Relaxed crystal structures

Rb8O3 (Pm-3m), relaxed in r2SCAN+rVV10:
{"group": "Pm-3m", "cell": {"a": 6.98}, "sites": [["Rb", "8g", 0.2616, 0.2616, 0.2616], ["O", "3c", 0, 0.5, 0.5]]}

Rb6O(O2)2 (R-3), relaxed in r2SCAN+rVV10:
{"group": "R-3", "cell": {"a": 6.997, "c": 17.242}, "sites": [["Rb", "18f", 0.2914, 0.3307, 0.0826], ["O", "3a", 0, 0, 0], ["O", "6c", 0, 0, 0.2101], ["O", "6c", 0, 0, 0.2984]]}

Rb2O (I41/amd), relaxed in r2SCAN+rVV10:
{"group": "I4_1/amd", "origin": 1, "cell": {"a": 5.484, "c": 13.397}, "sites": [["Rb", "8e", 0, 0, 0.2029], ["O", "4a", 0, 0, 0]]}

Rb2O (Fd-3m), relaxed in r2SCAN+rVV10:
{"group": "Fd-3m", "origin": 2, "cell": {"a": 11.536}, "sites": [["Rb", "32e", 0.2652, 0.2652, 0.2652], ["O", "16d", 0.5, 0.5, 0.5]]}

Rb2O (I4/m), relaxed in r2SCAN+rVV10:
{"group": "I4/m", "cell": {"a": 14.079, "c": 4.27}, "sites": [["Rb", "8h", 0.1558, 0.2113, 0], ["Rb", "8h", 0.5417, 0.1623, 0], ["O", "8h", 0.3438, 0.1641, 0]]}

Rb2O (P-3m1), relaxed in r2SCAN+rVV10:
{"group": "P-3m1", "cell": {"a": 4.51, "c": 17.653}, "sites": [["Rb", "2d", "1/3", "2/3", 0.0585], ["Rb", "2c", 0, 0, 0.1785], ["Rb", "2d", "1/3", "2/3", 0.7043], ["Rb", "2d", "1/3", "2/3", 0.4203], ["O", "2d", "1/3", "2/3", 0.8815], ["O", "2c", 0, 0, 0.3548]]}
